Relaxed structures from a DFT study of Sb on Se's site in Zn4SeS3 (P-43m)

They can include metastable forms and reference structures, such as a clean host or a free molecule. Learned potentials proposed many of the starting structures, and made any amorphous part.

A periodic cell (S18SbSe5Zn24, net moment 1 μB), relaxed in DD-RSH-CAM:
48
Lattice="-5.4591 -5.4591 5.4591 -5.4591 5.4591 5.4591 -5.4591 0 -10.9182" pbc="T T T"
Zn -6.855 1.403 -6.872
Zn -9.561 -1.435 -6.81
Se -5.478 -0.013 -5.493
S -8.17 2.741 -5.476
S -8.18 -2.74 -5.44
Zn -12.265 -1.433 -4.106
Zn -6.858 -1.386 -4.061
Zn -9.52 1.429 -4.08
Zn -9.403 -4.075 -3.915
S -13.546 0.019 -2.807
S -2.818 -0.034 -2.83
S -10.893 -2.716 -2.707
S -5.468 -2.729 -2.732
S -8.194 0.021 -2.748
S -10.924 2.754 -2.74
Zn -9.512 -1.361 -1.393
Zn -4.071 -1.403 -1.408
Zn -12.301 1.408 -1.391
Zn -6.855 1.4 -1.414
Zn -9.511 4.05 -1.394
Zn -6.815 -4.037 -1.342
S -8.187 -2.703 0.002
Sb -16.35 0.009 -0.009
Se -10.915 0.013 0.013
Se -5.465 -0.007 -0.016
S -8.187 2.708 -0.005
Zn -9.565 -4.039 1.338
Zn -12.312 -1.397 1.395
Zn -6.856 -1.381 1.41
Zn -9.516 1.403 1.411
Zn -4.077 1.394 1.373
Zn -6.857 4.044 1.385
Zn -1.543 -1.383 1.516
S -10.911 -2.726 2.724
S -5.479 -2.749 2.735
S -8.18 0.016 2.744
S -5.452 2.726 2.706
S -13.557 -0.026 2.823
S -2.824 0.024 2.801
Zn -7.016 -4.083 3.936
Zn -9.525 -1.381 4.056
Zn -6.847 1.424 4.067
S -8.202 -2.731 5.442
Se -10.898 -0.004 5.489
Se -5.456 0.019 5.456
S -8.202 2.742 5.461
Zn -9.51 1.397 6.872
Zn -9.404 -1.389 9.385

A periodic cell (S18SbSe5Zn24, charge -1), relaxed in DD-RSH-CAM:
48
Lattice="-5.4591 -5.4591 5.4591 -5.4591 5.4591 5.4591 -5.4591 0 -10.9182" pbc="T T T"
Zn -6.835 1.371 -6.9
Zn -9.537 -1.41 -6.838
Se -5.433 0 -5.486
S -8.138 2.671 -5.47
S -8.144 -2.679 -5.443
Zn -6.827 -1.362 -4.061
Zn -9.524 1.413 -4.07
Zn -9.48 -4.015 -4.018
Zn -12.352 4.005 -4.023
S -13.606 -0.016 -2.762
S -2.776 0.008 -2.786
S -10.904 -2.675 -2.688
S -5.453 -2.715 -2.724
S -8.181 0.016 -2.732
S -10.922 2.668 -2.68
Zn -6.841 -4.039 -1.372
Zn -9.522 -1.351 -1.381
Zn -4.027 -1.402 -1.401
Zn -12.344 1.372 -1.366
Zn -6.853 1.414 -1.409
Zn -9.514 4.048 -1.424
S -8.188 -2.696 -0.003
Se -10.926 0.005 0.039
Se -5.45 0.004 -0.044
Sb 0.001 0 -0.001
S -8.188 2.726 -0.002
Zn -9.535 -4.038 1.367
Zn -12.349 -1.401 1.397
Zn -6.854 -1.351 1.376
Zn -9.522 1.414 1.406
Zn -4.032 1.373 1.361
Zn -6.862 4.048 1.42
S -10.923 -2.715 2.719
S -5.473 -2.673 2.684
S -8.194 0.015 2.728
S -5.453 2.668 2.674
S -13.601 0.009 2.78
S -2.771 -0.016 2.757
Zn -6.898 -4.016 4.013
Zn -4.025 4.005 4.02
Zn -9.55 -1.362 4.057
Zn -6.853 1.414 4.065
S -8.231 -2.678 5.437
Se -10.943 0 5.482
Se -5.459 0.01 5.456
S -8.239 2.67 5.466
Zn -6.839 -1.41 6.834
Zn -9.542 1.372 6.897

A periodic cell (S18SbSe5Zn24, net moment 1 μB), relaxed in DD-RSH-CAM:
48
Lattice="-5.4591 -5.4591 5.4591 -5.4591 5.4591 5.4591 -5.4591 0 -10.9182" pbc="T T T"
Zn -6.836 1.397 -6.878
Zn -9.547 -1.427 -6.812
Se -5.46 -0.01 -5.491
S -8.152 2.725 -5.48
S -8.16 -2.719 -5.446
Zn -12.262 -1.422 -4.09
Zn -6.848 -1.374 -4.059
Zn -9.51 1.427 -4.087
Zn -9.419 -4.038 -3.934
S -13.558 0.012 -2.791
S -2.808 -0.033 -2.812
S -10.921 2.771 -2.768
S -10.887 -2.693 -2.69
S -5.469 -2.731 -2.736
S -8.189 0.026 -2.744
Zn -6.824 -4.036 -1.35
Zn -4.078 -1.408 -1.413
Zn -9.505 -1.348 -1.38
Zn -12.298 1.42 -1.404
Zn -6.85 1.401 -1.408
Zn -9.504 4.059 -1.407
S -8.183 -2.703 0.008
Sb -16.318 0.01 -0.008
Se -10.916 0.029 0.009
Se -5.467 -0.02 -0.012
S -8.19 2.713 -0.01
Zn -9.557 -4.038 1.347
Zn -12.313 -1.389 1.389
Zn -6.849 -1.397 1.424
Zn -9.512 1.405 1.41
Zn -4.079 1.385 1.371
Zn -6.859 4.042 1.386
Zn -1.571 -1.407 1.476
S -10.913 -2.723 2.723
S -8.181 0.008 2.741
S -5.459 2.708 2.693
S -5.477 -2.768 2.765
S -13.566 -0.009 2.803
S -2.806 0.02 2.783
Zn -7.045 -4.069 3.977
Zn -9.535 -1.374 4.056
Zn -6.845 1.415 4.06
S -8.216 -2.711 5.459
Se -10.91 -0.001 5.488
Se -5.453 0.018 5.454
S -8.224 2.717 5.45
Zn -9.518 1.38 6.883
Zn -9.422 -1.422 9.398

A periodic cell (S18SbSe5Zn24, charge +3, net moment 2 μB), relaxed in DD-RSH-CAM:
48
Lattice="-5.4591 -5.4591 5.4591 -5.4591 5.4591 5.4591 -5.4591 0 -10.9182" pbc="T T T"
Zn -6.948 1.284 -6.819
S -8.047 -2.657 -5.555
Se -5.402 0.036 -5.527
S -8.178 2.732 -5.463
Se -10.939 0.005 -5.435
Sb -11.295 -4.862 -4.868
Zn -6.717 -1.345 -4.083
Zn -9.523 1.389 -4.084
Zn -8.856 -3.829 -3.837
S -11.058 -3.119 -3.135
S -8.131 0.014 -2.816
S -2.766 -0.047 -2.752
S -10.861 2.753 -2.758
S -13.629 0.024 -2.704
Zn -4.095 -1.401 -1.389
Zn -12.204 1.377 -1.431
Zn -6.839 1.428 -1.427
Zn -9.48 4.048 -1.38
Zn -9.142 -1.147 -1.159
S -8.121 -2.789 0.01
Se -10.888 -0.038 -0.029
Se -5.505 -0.018 -0.026
S -8.184 2.702 -0.016
Zn -9.522 -4.062 1.378
Zn -12.233 -1.455 1.374
Zn -6.834 -1.399 1.414
Zn -9.496 1.393 1.396
Zn -4.214 1.397 1.393
Zn -6.889 4.047 1.367
Zn -1.678 -1.668 1.653
S -10.885 -2.756 2.709
S -5.447 -2.764 2.744
S -8.176 -0.012 2.717
S -2.868 -0.013 2.743
S -10.895 2.716 2.708
S -13.503 -0.082 2.782
S -5.525 2.762 2.783
Zn -7.165 -3.832 3.789
Zn -9.572 -1.346 3.992
Zn -4.153 -1.43 4.124
Zn -12.193 1.39 4.101
Zn -6.889 1.364 4.076
S -8.221 2.709 5.449
S -8.312 -2.723 5.463
Se -10.898 -0.044 5.498
Zn -6.958 -1.346 6.758
Zn -9.54 1.362 6.847
Zn -9.315 -1.602 9.307

A periodic cell (S18SbSe5Zn24, charge +2, net moment 3 μB), relaxed in DD-RSH-CAM:
48
Lattice="-5.4591 -5.4591 5.4591 -5.4591 5.4591 5.4591 -5.4591 0 -10.9182" pbc="T T T"
Zn -6.826 1.377 -6.831
S -8.17 -2.711 -5.5
Se -5.447 -0.014 -5.457
S -8.171 2.725 -5.436
Zn -9.501 1.368 -4.055
Zn -6.835 -1.378 -4.041
Zn -9.277 -3.825 -3.829
S -10.947 -2.712 -2.719
S -13.631 0.039 -2.743
S -8.18 -0.005 -2.728
S -2.748 -0.024 -2.744
S -10.884 2.723 -2.727
S -5.454 2.726 -2.727
Zn -6.835 -4.042 -1.38
Zn -9.492 -1.376 -1.377
Zn -4.107 -1.395 -1.405
Zn -12.272 1.376 -1.371
Zn -6.864 1.41 -1.408
Zn -9.503 4.06 -1.369
S -8.189 -2.736 -0.001
Se -10.893 -0.003 0.01
Se -5.481 -0.003 -0.013
S -8.188 2.721 -0.004
Zn -9.543 -4.043 1.377
Zn -12.27 -1.394 1.401
Zn -6.883 -1.377 1.374
Zn -9.511 1.41 1.404
Zn -4.104 1.377 1.367
Zn -6.875 4.058 1.365
Zn -1.626 -1.623 1.625
S -5.427 -2.712 2.715
S -13.627 -0.024 2.741
S -8.196 -0.006 2.724
S -2.746 0.036 2.737
S -10.923 2.724 2.722
S -5.492 2.724 2.723
Zn -7.1 -3.823 3.823
Zn -9.543 -1.379 4.037
Zn -4.088 -1.365 4.087
Zn -6.876 1.368 4.05
S -8.203 2.726 5.431
Sb -5.458 -5.435 5.455
S -8.206 -2.711 5.494
Se -10.93 -0.016 5.453
Se -5.46 0.035 5.457
Zn -6.829 -1.366 6.828
Zn -9.551 1.377 6.825
Zn -9.289 -1.624 9.287
